Relaxed structures: ScZn2SbO6

One point defect at a time was put into ScZn2SbO6: Sc vacancy; Sb vacancy. The perfect cell has 40 atoms. Its lattice was held, and the atoms relaxed.

ScZn2SbO6 (R3), relaxed in r2SCAN (our DFT code):
{"group": "R3", "cell": {"a": 5.23, "c": 14.04}, "sites": [["O", "9b", 0.0327, 0.3396, 0.7842], ["O", "9b", 0.0414, 0.6777, 0.2888], ["Sb", "3a", 0, 0, 0.7121], ["Sc", "3a", 0, 0, 0.2169], ["Zn", "3a", 0, 0, 0.4943], ["Zn", "3a", 0, 0, 0.9996]]}

ScZn2SbO6 (R3), relaxed in SOGGA (VASP):
{"group": "R3", "cell": {"a": 5.228, "c": 14.007}, "sites": [["O", "9b", 0.0093, 0.3674, 0.5492], ["O", "9b", 0.0103, 0.7074, 0.3788], ["Sb", "3a", 0, 0, 0.2878], ["Sc", "3a", 0, 0, 0.7827], ["Zn", "3a", 0, 0, 0.5045], ["Zn", "3a", 0, 0, 0.9989]]}

A neutral Sc vacancy in ScZn2SbO6 (R3), 40-atom cell, spin-polarized, relaxed in r2SCAN (our DFT code):
{"group": "R3", "cell": {"a": 10.46, "c": 14.04}, "sites": [["O", "9b", 0.0097, 0.8399, 0.2174], ["O", "9b", 0.0169, 0.3431, 0.2155], ["O", "9b", 0.0223, 0.2069, 0.7175], ["O", "9b", 0.0226, 0.687, 0.7163], ["O", "9b", 0.151, 0.0068, 0.3796], ["O", "9b", 0.1565, 0.672, 0.2199], ["O", "9b", 0.1673, 0.1498, 0.8858], ["O", "9b", 0.168, 0.4937, 0.7041], ["Sb", "3a", 0, 0, 0.2869], ["Sb", "9b", 0.0011, 0.4988, 0.2878], ["Sc", "9b", 0.0049, 0.503, 0.7839], ["Zn", "3a", 0, 0, 0.5024], ["Zn", "3a", 0, 0, 0.9658], ["Zn", "9b", 0.0006, 0.5023, 0.0032], ["Zn", "9b", 0.0177, 0.5081, 0.5003]]}

A neutral Sc vacancy in ScZn2SbO6 (R3), 40-atom cell, spin-polarized, relaxed in PBEsol (our DFT code):
{"group": "R3", "cell": {"a": 10.456, "c": 14.023}, "sites": [["O", "9b", 0.01, 0.839, 0.2172], ["O", "9b", 0.0176, 0.342, 0.2155], ["O", "9b", 0.0216, 0.6861, 0.7168], ["O", "9b", 0.0217, 0.2059, 0.7181], ["O", "9b", 0.151, 0.0059, 0.3802], ["O", "9b", 0.1577, 0.6738, 0.22], ["O", "9b", 0.1666, 0.149, 0.8849], ["O", "9b", 0.1677, 0.4943, 0.7046], ["Sb", "3a", 0, 0, 0.2866], ["Sb", "9b", 0.001, 0.4985, 0.288], ["Sc", "9b", 0.0052, 0.5024, 0.7834], ["Zn", "3a", 0, 0, 0.5023], ["Zn", "3a", 0, 0, 0.9665], ["Zn", "9b", 0.0174, 0.5081, 0.5006], ["Zn", "9b", 0.1648, 0.8314, 0.3354]]}

A neutral Sc vacancy in ScZn2SbO6 (R3), 40-atom cell, spin-polarized, relaxed in SOGGA (VASP):
{"group": "R3", "cell": {"a": 10.457, "c": 14.007}, "sites": [["O", "9b", 0.0104, 0.839, 0.2176], ["O", "9b", 0.018, 0.3418, 0.2161], ["O", "9b", 0.0214, 0.2056, 0.7186], ["O", "9b", 0.0219, 0.6864, 0.7168], ["O", "9b", 0.1505, 0.0057, 0.3805], ["O", "9b", 0.1577, 0.674, 0.2202], ["O", "9b", 0.1666, 0.1488, 0.8844], ["O", "9b", 0.168, 0.4939, 0.705], ["Sb", "3a", 0, 0, 0.287], ["Sb", "9b", 0.001, 0.4985, 0.2882], ["Sc", "9b", 0.0049, 0.5022, 0.7829], ["Zn", "3a", 0, 0, 0.5019], ["Zn", "3a", 0, 0, 0.9664], ["Zn", "9b", 0, 0.5019, 0.0006], ["Zn", "9b", 0.0167, 0.5079, 0.5005]]}

A neutral Sb vacancy in ScZn2SbO6 (R3), 40-atom cell, spin-polarized, relaxed in r2SCAN (our DFT code):
{"group": "R3", "cell": {"a": 10.46, "c": 14.04}, "sites": [["O", "9b", 0.0001, 0.818, 0.5456], ["O", "9b", 0.0045, 0.1614, 0.3984], ["O", "9b", 0.0128, 0.8262, 0.2237], ["O", "9b", 0.0145, 0.1812, 0.7084], ["O", "9b", 0.0159, 0.3421, 0.2157], ["O", "9b", 0.023, 0.6859, 0.7094], ["O", "9b", 0.1633, 0.1456, 0.8803], ["O", "9b", 0.1636, 0.4817, 0.7096], ["Sb", "9b", 0.0019, 0.4983, 0.2866], ["Sc", "3a", 0, 0, 0.7763], ["Sc", "9b", 0.0145, 0.5134, 0.7839], ["Zn", "3a", 0, 0, 0.4883], ["Zn", "3a", 0, 0, 0.9908], ["Zn", "9b", 0.0045, 0.503, 0.5078], ["Zn", "9b", 0.0125, 0.5096, 0.9936]]}

A neutral Sb vacancy in ScZn2SbO6 (R3), 40-atom cell, spin-polarized, relaxed in PBEsol (our DFT code):
{"group": "R3", "cell": {"a": 10.456, "c": 14.023}, "sites": [["O", "9b", 0.0006, 0.347, 0.8884], ["O", "9b", 0.0013, 0.6474, 0.3755], ["O", "9b", 0.0019, 0.8259, 0.5435], ["O", "9b", 0.0122, 0.1819, 0.7112], ["O", "9b", 0.016, 0.816, 0.2209], ["O", "9b", 0.1591, 0.0005, 0.4002], ["O", "9b", 0.1627, 0.143, 0.881], ["O", "9b", 0.1672, 0.4808, 0.7127], ["Sb", "9b", 0.0044, 0.4979, 0.2861], ["Sc", "3a", 0, 0, 0.7763], ["Sc", "9b", 0.0105, 0.5083, 0.782], ["Zn", "3a", 0, 0, 0.4757], ["Zn", "3a", 0, 0, 0.9914], ["Zn", "9b", 0.0061, 0.5056, 0.5051], ["Zn", "9b", 0.0253, 0.5139, 0.9939]]}

A neutral Sb vacancy in ScZn2SbO6 (R3), 40-atom cell, spin-polarized, relaxed in SOGGA (VASP):
{"group": "R3", "cell": {"a": 10.457, "c": 14.007}, "sites": [["O", "9b", 0.0001, 0.8244, 0.5447], ["O", "9b", 0.0002, 0.3467, 0.8882], ["O", "9b", 0.001, 0.6464, 0.376], ["O", "9b", 0.0025, 0.161, 0.4015], ["O", "9b", 0.0129, 0.1824, 0.7111], ["O", "9b", 0.0161, 0.8174, 0.2211], ["O", "9b", 0.1624, 0.143, 0.8808], ["O", "9b", 0.1671, 0.4806, 0.7127], ["Sb", "9b", 0.0036, 0.4977, 0.2858], ["Sc", "3a", 0, 0, 0.7763], ["Sc", "9b", 0.0102, 0.5083, 0.7816], ["Zn", "3a", 0, 0, 0.4768], ["Zn", "3a", 0, 0, 0.9911], ["Zn", "9b", 0.0054, 0.5054, 0.5033], ["Zn", "9b", 0.0226, 0.5125, 0.9932]]}
